Relaxed structures: Pa-3 CuS2(100) on Fm-3m LiH(100)

1 cell of CuS2(100) on 4 of LiH(100), with [001] along [011]; the film is strained by −2.0% and −2.0% in the plane and +3.2% along its normal. The learned potential PET-MAD placed the film on the substrate, for up to three pairs of terminations. DFT then relaxed up to 6 Å on each side of the interface, with the rest of the substrate held and the rest of the film rigid, and the same atoms of each slab alone.

The interface (8 Cu, 36 H, 36 Li and 16 S atoms), relaxed in r2SCAN+rVV10:
96
Lattice="5.6441 0 0 0 5.6441 0 0 0 43.2" pbc="T T F"
H 1.411 1.412 7.361
H 4.234 1.412 7.361
Li 2.821 2.821 7.424
Li 5.643 2.821 7.424
H 1.411 4.234 7.361
H 4.234 4.234 7.361
Li 2.821 5.643 7.424
Li 5.643 5.643 7.424
H 0.001 0.001 9.348
H 2.823 0.001 9.348
Li 1.409 1.412 9.344
Li 4.231 1.412 9.344
H 0.001 2.823 9.348
H 2.823 2.823 9.348
Li 1.409 4.234 9.344
Li 4.231 4.234 9.344
Li 0 0 11.326
Li 2.822 0 11.326
H 1.411 1.411 11.326
H 4.233 1.411 11.326
Li 0 2.822 11.326
Li 2.822 2.822 11.326
H 1.411 4.233 11.326
H 4.233 4.233 11.326
H 0 0 13.322
H 2.822 0 13.322
Li 1.411 1.411 13.322
Li 4.233 1.411 13.322
H 0 2.822 13.322
H 2.822 2.822 13.322
Li 1.411 4.233 13.322
Li 4.233 4.233 13.322
Li 0 0 15.317
Li 2.822 0 15.317
H 1.411 1.411 15.317
H 4.233 1.411 15.317
Li 0 2.822 15.317
Li 2.822 2.822 15.317
H 1.411 4.233 15.317
H 4.233 4.233 15.317
H 0 0 17.313
H 2.822 0 17.313
Li 1.411 1.411 17.313
Li 4.233 1.411 17.313
H 0 2.822 17.313
H 2.822 2.822 17.313
Li 1.411 4.233 17.313
Li 4.233 4.233 17.313
Li 2.819 0.002 19.296
Li 5.641 0.002 19.3
H 1.408 1.411 19.291
H 4.23 1.411 19.291
Li 2.819 2.821 19.3
Li 5.641 2.821 19.296
H 1.408 4.233 19.291
H 4.23 4.233 19.291
H 2.817 0.006 21.271
H 5.638 0.005 21.271
Li 1.406 1.411 21.286
Li 4.228 1.413 21.286
H 2.816 2.818 21.271
H 5.639 2.817 21.271
Li 1.405 4.233 21.28
Li 4.227 4.235 21.28
Li 2.812 0.001 23.215
Li 5.635 2.823 23.215
H 1.399 4.224 23.218
H 4.221 4.245 23.217
H 1.403 1.408 23.283
H 4.225 1.416 23.283
Li 2.814 2.828 23.307
Li 5.636 5.641 23.306
S 3.104 3.435 25.844
S 0.282 5.047 25.843
Cu 5.269 2.909 26.6
Cu 2.447 5.574 26.6
S 4.689 0.609 26.946
S 1.867 2.23 26.949
S 4.626 3.429 28.834
S 1.804 5.055 28.835
Cu 5.212 0.028 29.368
Cu 2.39 2.811 29.367
S 2.977 0.59 29.985
S 0.154 2.249 29.985
S 2.976 3.414 31.712
S 0.157 5.07 31.72
Cu 5.198 2.854 32.334
Cu 2.377 5.632 32.337
S 4.606 0.605 32.855
S 1.782 2.235 32.851
S 4.662 3.426 34.792
S 1.842 5.059 34.787
Cu 5.242 0.101 35.087
Cu 2.42 2.737 35.084
S 3.074 0.603 35.886
S 0.254 2.236 35.884

The strained slab of Pa-3 CuS2(100) alone (8 Cu and 16 S atoms), relaxed in r2SCAN+rVV10:
24
Lattice="5.6441 0 0 0 5.6441 0 0 0 24" pbc="T T F"
S 3.091 3.449 6.973
S 0.271 5.04 6.97
Cu 5.26 2.919 7.739
Cu 2.438 5.57 7.74
S 4.684 0.606 8.065
S 1.862 2.24 8.07
S 4.625 3.429 9.985
S 1.802 5.062 9.987
Cu 5.214 0.024 10.531
Cu 2.392 2.822 10.53
S 2.981 0.595 11.136
S 0.158 2.25 11.135
S 2.985 3.416 12.878
S 0.166 5.073 12.886
Cu 5.208 2.857 13.501
Cu 2.387 5.634 13.504
S 4.616 0.607 14.022
S 1.792 2.237 14.017
S 4.672 3.428 15.958
S 1.852 5.061 15.954
Cu 5.252 0.103 16.253
Cu 2.43 2.739 16.251
S 3.084 0.605 17.053
S 0.264 2.239 17.051
